Relaxed structures: Fm-3m TiN(100) on P4mm PbTiO3(210)

4 cells of TiN(100) on 1 of PbTiO3(210), with [001] along [001]; the film is strained by +2.9% and −2.4% in the plane and +0.2% along its normal. The learned potential PET-MAD placed the film on the substrate, for up to three pairs of terminations. DFT then relaxed up to 6 Å on each side of the interface, with the rest of the substrate held and the rest of the film rigid, and the same atoms of each slab alone.

The strained slab of Fm-3m TiN(100) alone (24 N and 24 Ti atoms), relaxed in r2SCAN+rVV10:
48
Lattice="4.1329 0 0 0 8.7102 0 0 0 24" pbc="T T F"
N 0.321 0.946 6.674
N 2.387 3.124 6.674
N 0.321 5.301 6.674
N 2.387 7.479 6.674
Ti 2.387 0.946 6.838
Ti 0.32 3.123 6.838
Ti 2.387 5.301 6.838
Ti 0.32 7.478 6.838
N 2.387 0.946 8.819
N 0.321 3.124 8.819
N 2.387 5.301 8.819
N 0.321 7.479 8.819
Ti 0.321 0.946 8.863
Ti 2.387 3.124 8.864
Ti 0.32 5.301 8.864
Ti 2.387 7.479 8.863
Ti 2.387 0.946 10.915
Ti 0.321 3.123 10.915
Ti 2.387 5.301 10.915
Ti 0.321 7.479 10.915
N 0.321 0.946 10.97
N 2.387 3.124 10.97
N 0.321 5.301 10.97
N 2.387 7.479 10.97
N 2.388 0.947 13.044
N 0.321 3.124 13.044
N 2.388 5.302 13.044
N 0.321 7.479 13.044
Ti 0.32 0.947 13.074
Ti 2.386 3.125 13.074
Ti 0.32 5.302 13.074
Ti 2.386 7.48 13.074
N 0.32 0.946 15.175
Ti 2.385 0.946 15.154
Ti 0.319 3.123 15.154
N 2.387 3.123 15.175
N 0.32 5.301 15.175
Ti 2.385 5.301 15.154
Ti 0.319 7.479 15.154
N 2.387 7.478 15.175
Ti 0.321 0.944 17.154
Ti 2.387 3.122 17.154
Ti 0.321 5.299 17.154
Ti 2.387 7.477 17.154
N 2.388 0.949 17.337
N 0.322 3.126 17.337
N 2.388 5.304 17.337
N 0.322 7.481 17.337

The interface (24 N, 33 O, 11 Pb and 35 Ti atoms), relaxed in r2SCAN+rVV10:
103
Lattice="4.1329 0 0 0 8.7102 0 0 0 44.8" pbc="T T F"
O 0.549 2.516 6.78
Ti 2.258 2.722 7.237
O 2.388 7.176 7.172
Pb 0.102 8.415 7.824
O 2.443 4.346 7.91
Ti 2.212 6.16 8.616
O 2.506 1.66 8.657
O 0.398 6.185 8.816
O 2.563 7.834 9.71
Pb 0.036 3.622 9.768
Ti 2.231 0.823 10.514
O 0.466 0.871 10.473
O 2.557 5.187 10.532
O 2.568 2.607 11.349
Pb 0.001 6.95 11.341
O 2.542 0 12.251
O 0.443 4.355 12.251
Ti 2.231 4.355 12.251
Pb 0.016 1.742 13.122
O 2.542 6.097 13.122
O 2.542 3.484 13.993
O 0.443 7.839 13.993
Ti 2.231 7.839 13.993
O 2.542 0.871 14.864
Pb 0.016 5.226 14.864
O 0.443 2.613 15.736
Ti 2.231 2.613 15.736
O 2.542 6.968 15.736
Pb 0.016 0 16.607
O 2.542 4.355 16.607
O 2.542 1.742 17.477
O 0.443 6.097 17.477
Ti 2.231 6.097 17.477
Pb 0.016 3.484 18.348
O 2.542 7.839 18.348
O 0.443 0.871 19.22
Ti 2.231 0.871 19.22
O 2.542 5.226 19.22
O 2.551 2.624 20.138
Pb 0.032 6.97 20.084
O 2.589 0.042 20.91
O 0.453 4.348 21
Ti 2.217 4.393 20.97
Pb 4.127 1.715 21.761
O 2.568 6.101 21.766
O 0.44 7.899 22.581
Ti 2.246 7.837 22.673
O 2.471 3.518 22.885
O 2.556 0.932 23.581
Pb 3.984 5.315 23.769
O 2.523 6.987 24.261
Ti 2.274 2.651 24.532
O 0.526 2.368 25.105
Pb 0.169 8.622 25.068
O 2.601 4.26 25.433
Ti 2.575 4.514 27.338
N 2.562 2.271 27.427
N 0.505 0.108 27.534
Ti 0.501 2.394 27.454
N 0.509 4.489 27.476
N 2.577 6.645 27.476
Ti 2.547 0.066 27.621
Ti 0.515 6.564 27.636
N 0.498 2.298 29.539
N 2.569 4.465 29.55
N 2.565 0.116 29.593
Ti 0.494 0.178 29.61
Ti 2.564 2.293 29.572
Ti 0.502 4.415 29.61
N 0.503 6.636 29.602
Ti 2.571 6.636 29.633
N 0.498 0.122 31.729
Ti 2.565 0.102 31.677
Ti 0.5 2.32 31.668
N 2.567 2.302 31.713
N 0.5 4.467 31.725
Ti 2.567 4.48 31.688
Ti 0.5 6.628 31.689
N 2.567 6.64 31.74
Ti 0.499 0.116 33.834
N 2.567 0.116 33.805
N 0.5 2.293 33.805
Ti 2.565 2.294 33.834
Ti 0.499 4.471 33.834
N 2.567 4.471 33.805
N 0.5 6.648 33.805
Ti 2.565 6.649 33.834
N 0.499 0.115 35.935
Ti 2.564 0.115 35.915
Ti 0.498 2.293 35.915
N 2.566 2.292 35.935
N 0.499 4.47 35.935
Ti 2.564 4.47 35.915
Ti 0.498 6.648 35.915
N 2.566 6.647 35.935
Ti 0.5 0.113 37.914
Ti 2.566 2.291 37.914
Ti 0.5 4.469 37.914
Ti 2.566 6.646 37.914
N 2.567 0.118 38.097
N 0.501 2.295 38.097
N 2.567 4.473 38.097
N 0.501 6.65 38.097
